Relaxed structures: Pnnm Pd2B(010) on F-43m GaSb(110)

9 cells of Pd2B(010) on 5 of GaSb(110), with [10-3] along [1-11]; the film is strained by +2.7% and −3.2% in the plane and +0.2% along its normal. The learned potential PET-MAD placed the film on the substrate, for up to three pairs of terminations. DFT then relaxed up to 6 Å on each side of the interface, with the rest of the substrate held and the rest of the film rigid, and the same atoms of each slab alone.

The interface (45 B, 55 Ga, 90 Pd and 55 Sb atoms), relaxed in r2SCAN+rVV10:
245
Lattice="-8.6404 6.1097 0 -4.3202 -12.2194 0 0 0 50.4" pbc="T T F"
Sb -6.486 -10.483 7.614
Sb -10.806 -4.374 7.614
Sb -6.486 -4.373 7.614
Sb -2.166 -4.373 7.614
Sb -6.486 1.736 7.614
Ga -4.328 -11.761 8.394
Ga -8.648 -5.651 8.394
Ga -4.328 -5.651 8.394
Ga -8.648 0.458 8.394
Ga -4.328 0.458 8.394
Ga -6.476 -9.193 9.952
Ga -10.796 -3.083 9.952
Ga -6.476 -3.083 9.952
Ga -2.156 -3.083 9.952
Ga -6.476 3.026 9.952
Sb -8.638 -7.652 10.08
Sb -4.317 -7.652 10.08
Sb -8.638 -1.542 10.08
Sb -4.317 -1.542 10.08
Sb -8.637 4.568 10.08
Ga -4.317 -12.205 12.223
Sb -6.477 -10.667 12.187
Ga -8.638 -6.095 12.223
Ga -4.317 -6.095 12.223
Sb -10.797 -4.557 12.187
Sb -6.477 -4.557 12.187
Sb -2.157 -4.557 12.187
Ga -8.638 0.015 12.223
Ga -4.317 0.015 12.223
Sb -6.477 1.552 12.187
Ga -6.48 -9.165 14.368
Sb -8.64 -7.637 14.368
Sb -4.32 -7.637 14.368
Ga -10.801 -3.055 14.368
Ga -6.48 -3.055 14.368
Ga -2.16 -3.055 14.368
Sb -8.64 -1.527 14.368
Sb -4.32 -1.527 14.368
Ga -6.48 3.055 14.368
Sb -8.64 4.582 14.368
Ga -8.64 -6.11 16.529
Ga -4.32 -6.11 16.529
Sb -10.801 -4.582 16.529
Sb -6.48 -4.582 16.529
Sb -2.16 -4.582 16.529
Ga -8.64 0 16.529
Ga -4.32 0 16.529
Ga 0 0 16.529
Sb -6.48 1.527 16.529
Sb -2.16 1.527 16.529
Ga -6.48 -9.165 18.689
Sb -8.64 -7.637 18.689
Sb -4.32 -7.637 18.689
Ga -10.801 -3.055 18.689
Ga -6.48 -3.055 18.689
Ga -2.16 -3.055 18.689
Sb -8.64 -1.527 18.689
Sb -4.32 -1.527 18.689
Ga -6.48 3.055 18.689
Sb -8.64 4.582 18.689
Ga -8.64 -6.11 20.849
Ga -4.32 -6.11 20.849
Sb -10.801 -4.582 20.849
Sb -6.48 -4.582 20.849
Sb -2.16 -4.582 20.849
Ga -8.64 0 20.849
Ga -4.32 0 20.849
Ga 0 0 20.849
Sb -6.48 1.527 20.849
Sb -2.16 1.527 20.849
Ga -6.48 -9.165 23.009
Sb -8.64 -7.637 23.009
Sb -4.32 -7.637 23.009
Ga -10.801 -3.055 23.009
Ga -6.48 -3.055 23.009
Ga -2.16 -3.055 23.009
Sb -8.64 -1.527 23.009
Sb -4.32 -1.527 23.009
Ga -6.48 3.055 23.009
Sb -8.64 4.582 23.009
Ga -4.3 -12.109 25.038
Ga -8.6 -5.98 25.064
Sb -6.48 1.369 25.064
Sb -2.198 1.456 25.08
Ga -4.334 -6.149 25.244
Sb -2.193 -4.59 25.211
Sb -10.787 -4.5 25.184
Sb -6.433 -4.53 25.211
Ga -8.692 -0.051 25.231
Ga -4.321 -0.147 25.277
Sb -8.528 -7.753 26.963
Ga -6.464 3.048 27.014
Sb -8.635 4.546 27.005
Ga -6.322 -9.188 27.14
Ga -10.809 -2.967 27.375
Ga -6.454 -3.043 27.417
Ga -2.176 -3.03 27.364
Sb -8.597 -1.49 27.501
Sb -4.34 -7.535 27.578
Sb -4.332 -1.474 27.622
Sb -10.759 -4.842 29.257
Sb -2.172 1.431 29.29
Ga -9.13 -7.01 29.374
Ga -8.318 5.514 29.384
Sb -6.193 2.896 29.61
Sb -1.667 -4.266 29.704
Sb -6.679 -4.16 29.935
Ga -8.659 -0.294 29.94
Ga -4.454 0.317 29.927
Ga -5.169 -7.144 30.256
Pd -4.038 -4.694 30.79
Pd -5.346 -1.841 30.957
Pd -10.955 -1.035 30.952
Pd -8.398 3.52 31.037
Pd -9.348 -3.715 31.163
Pd -6.668 0.804 31.166
Pd -6.516 -9.064 31.295
Pd -7.785 -6.388 31.293
Pd -0.845 0.217 31.36
B -11.043 -2.848 31.921
B -8.258 -8.294 31.99
B -9.591 -5.559 32.044
B -5.315 -3.638 32.019
B -6.918 -1.054 31.997
B -2.572 1.2 32.009
B -3.852 -6.308 32.05
B -1.319 -1.65 32.07
B -8.408 1.721 32.074
Pd -1.67 -3.619 32.616
Pd -3.11 -0.758 32.598
Pd -4.216 -8.249 32.711
Pd -10.041 -7.485 32.677
Pd -11.454 -4.803 32.653
Pd -8.707 -0.225 32.687
Pd -4.341 2.017 32.722
Pd -7.186 -2.932 32.751
Pd -5.612 -5.519 32.919
Pd -8.563 4.997 33.638
Pd -5.729 -10.612 33.748
Pd -5.759 -0.448 33.717
Pd -7.165 2.306 33.667
Pd -7.146 -7.89 33.787
Pd -2.865 -5.904 33.83
Pd -4.291 -3.143 33.761
Pd -10.043 -2.494 33.763
Pd -8.62 -5.201 33.851
B -12.568 -5.324 34.444
B -5.35 -8.73 34.514
B -2.509 -3.964 34.547
B -3.959 -1.234 34.512
B -5.417 1.463 34.497
B -6.816 4.192 34.477
B -6.805 -6.01 34.603
B -8.252 -3.28 34.564
B -9.702 -0.589 34.555
Pd -3.585 -9.551 35.305
Pd -10.845 -6.152 35.325
Pd -6.471 -4.098 35.345
Pd -2.146 -2.042 35.266
Pd -7.909 -1.383 35.319
Pd -3.635 0.651 35.308
Pd -9.338 1.338 35.269
Pd -5.073 3.363 35.311
Pd -5.036 -6.862 35.368
Pd -6.486 -9.214 36.288
Pd -7.919 -6.494 36.329
Pd -3.581 -4.436 36.327
Pd -9.35 -3.767 36.33
Pd -5.029 -1.721 36.305
Pd -10.772 -1.054 36.337
Pd -0.723 0.3 36.269
Pd -6.484 0.99 36.292
Pd -7.943 3.695 36.256
B -8.255 -8.383 37.085
B -3.935 -6.347 37.085
B -9.696 -5.668 37.085
B -5.375 -3.631 37.085
B -11.136 -2.952 37.085
B -1.055 -1.595 37.085
B -6.815 -0.916 37.085
B -2.495 1.121 37.085
B -8.255 1.8 37.085
Pd -4.278 -8.24 37.877
Pd -10.038 -7.561 37.877
Pd -5.718 -5.525 37.877
Pd -11.478 -4.846 37.877
Pd -1.398 -3.488 37.877
Pd -7.158 -2.809 37.877
Pd -2.838 -0.773 37.877
Pd -8.598 -0.094 37.877
Pd -4.278 1.943 37.877
Pd -5.711 -10.62 38.86
Pd -7.151 -7.905 38.86
Pd -2.831 -5.868 38.86
Pd -8.591 -5.189 38.86
Pd -4.271 -3.153 38.86
Pd -10.032 -2.474 38.86
Pd -5.711 -0.437 38.86
Pd -7.151 2.278 38.86
Pd -8.591 4.994 38.86
B -5.379 -8.73 39.662
B -6.819 -6.014 39.662
B -12.579 -5.335 39.662
B -2.499 -3.978 39.662
B -8.259 -3.299 39.662
B -3.939 -1.262 39.662
B -9.699 -0.583 39.662
B -5.379 1.453 39.662
B -6.819 4.169 39.662
Pd -3.57 -9.536 40.385
Pd -5.01 -6.821 40.385
Pd -10.77 -6.142 40.385
Pd -6.45 -4.105 40.385
Pd -2.13 -2.069 40.385
Pd -7.89 -1.39 40.385
Pd -3.57 0.647 40.385
Pd -9.33 1.326 40.385
Pd -5.01 3.362 40.385
Pd -6.444 -9.184 41.476
Pd -7.884 -6.469 41.476
Pd -3.564 -4.433 41.476
Pd -9.324 -3.754 41.476
Pd -5.004 -1.717 41.476
Pd -10.764 -1.038 41.476
Pd -0.684 0.32 41.476
Pd -6.444 0.998 41.476
Pd -7.884 3.714 41.476
B -8.233 -8.377 42.221
B -3.913 -6.341 42.221
B -9.673 -5.662 42.221
B -5.353 -3.625 42.221
B -11.113 -2.946 42.221
B -1.033 -1.589 42.221
B -6.793 -0.91 42.221
B -2.473 1.127 42.221
B -8.233 1.806 42.221
Pd -4.246 -8.243 42.835
Pd -10.006 -7.565 42.835
Pd -5.686 -5.528 42.835
Pd -11.446 -4.849 42.835
Pd -1.365 -3.492 42.835
Pd -7.126 -2.813 42.835
Pd -2.806 -0.776 42.835
Pd -8.566 -0.097 42.835
Pd -4.246 1.939 42.835

The strained slab of Pnnm Pd2B(010) alone (45 B and 90 Pd atoms), relaxed in r2SCAN+rVV10:
135
Lattice="-8.6404 6.1097 0 -4.3202 -12.2194 0 0 0 25.6" pbc="T T F"
Pd -6.48 -9.214 7.096
Pd -7.919 -6.498 7.098
Pd -3.599 -4.462 7.096
Pd -9.359 -3.783 7.097
Pd -5.039 -1.746 7.097
Pd -10.799 -1.067 7.098
Pd -0.719 0.29 7.096
Pd -6.479 0.969 7.097
Pd -7.92 3.684 7.096
B -8.276 -8.408 7.67
B -3.955 -6.372 7.671
B -9.716 -5.693 7.671
B -5.395 -3.656 7.671
B -11.156 -2.977 7.671
B -1.076 -1.62 7.67
B -6.835 -0.941 7.671
B -2.515 1.096 7.67
B -8.276 1.774 7.671
Pd -4.292 -8.265 8.432
Pd -10.052 -7.586 8.432
Pd -5.731 -5.549 8.434
Pd -11.492 -4.871 8.433
Pd -1.411 -3.513 8.433
Pd -7.171 -2.834 8.433
Pd -2.851 -0.797 8.433
Pd -8.611 -0.118 8.434
Pd -4.291 1.918 8.433
Pd -5.723 -10.623 9.484
Pd -7.163 -7.907 9.484
Pd -2.843 -5.871 9.485
Pd -8.604 -5.192 9.485
Pd -4.283 -3.155 9.484
Pd -10.043 -2.476 9.485
Pd -5.723 -0.44 9.485
Pd -7.163 2.276 9.484
Pd -8.603 4.991 9.484
B -5.378 -8.728 10.239
B -6.818 -6.012 10.239
B -12.579 -5.333 10.239
B -2.498 -3.976 10.239
B -8.258 -3.297 10.239
B -3.938 -1.26 10.239
B -9.699 -0.581 10.239
B -5.378 1.455 10.239
B -6.818 4.171 10.239
Pd -3.598 -9.551 11.023
Pd -5.038 -6.836 11.023
Pd -10.799 -6.157 11.023
Pd -6.478 -4.12 11.023
Pd -2.158 -2.084 11.023
Pd -7.918 -1.405 11.023
Pd -3.598 0.632 11.023
Pd -9.358 1.311 11.023
Pd -5.038 3.348 11.023
Pd -6.481 -9.215 12.007
Pd -7.921 -6.5 12.008
Pd -3.601 -4.463 12.007
Pd -9.361 -3.784 12.007
Pd -5.041 -1.748 12.008
Pd -10.801 -1.069 12.008
Pd -0.721 0.289 12.007
Pd -6.481 0.968 12.007
Pd -7.921 3.683 12.007
B -8.253 -8.394 12.791
B -3.933 -6.357 12.791
B -9.693 -5.678 12.791
B -5.373 -3.642 12.791
B -11.133 -2.963 12.791
B -1.053 -1.605 12.791
B -6.813 -0.926 12.791
B -2.493 1.11 12.791
B -8.253 1.789 12.791
Pd -4.275 -8.251 13.583
Pd -10.036 -7.572 13.583
Pd -5.715 -5.535 13.583
Pd -11.476 -4.857 13.583
Pd -1.395 -3.499 13.583
Pd -7.156 -2.82 13.583
Pd -2.835 -0.783 13.583
Pd -8.595 -0.105 13.583
Pd -4.275 1.932 13.583
Pd -5.709 -10.631 14.566
Pd -7.149 -7.915 14.566
Pd -2.829 -5.879 14.566
Pd -8.589 -5.2 14.566
Pd -4.269 -3.163 14.566
Pd -10.029 -2.484 14.566
Pd -5.709 -0.448 14.566
Pd -7.149 2.268 14.566
Pd -8.589 4.983 14.566
B -5.376 -8.74 15.368
B -6.816 -6.025 15.368
B -12.577 -5.346 15.368
B -2.496 -3.988 15.368
B -8.256 -3.309 15.368
B -3.936 -1.273 15.368
B -9.696 -0.594 15.368
B -5.376 1.443 15.368
B -6.816 4.158 15.368
Pd -3.567 -9.546 16.09
Pd -5.007 -6.831 16.09
Pd -10.768 -6.152 16.09
Pd -6.447 -4.116 16.09
Pd -2.127 -2.079 16.09
Pd -7.888 -1.4 16.09
Pd -3.567 0.636 16.09
Pd -9.328 1.315 16.09
Pd -5.007 3.352 16.09
Pd -6.442 -9.195 17.182
Pd -7.882 -6.48 17.182
Pd -3.561 -4.443 17.182
Pd -9.322 -3.764 17.182
Pd -5.002 -1.728 17.182
Pd -10.762 -1.049 17.182
Pd -0.681 0.309 17.182
Pd -6.442 0.988 17.182
Pd -7.882 3.703 17.182
B -8.231 -8.388 17.927
B -3.91 -6.351 17.927
B -9.671 -5.672 17.927
B -5.35 -3.636 17.927
B -11.111 -2.957 17.927
B -1.03 -1.599 17.927
B -6.79 -0.92 17.927
B -2.47 1.116 17.927
B -8.231 1.795 17.927
Pd -4.243 -8.254 18.54
Pd -10.003 -7.575 18.54
Pd -5.683 -5.539 18.54
Pd -11.443 -4.86 18.54
Pd -1.363 -3.502 18.54
Pd -7.123 -2.823 18.54
Pd -2.803 -0.787 18.54
Pd -8.563 -0.108 18.54
Pd -4.243 1.929 18.54
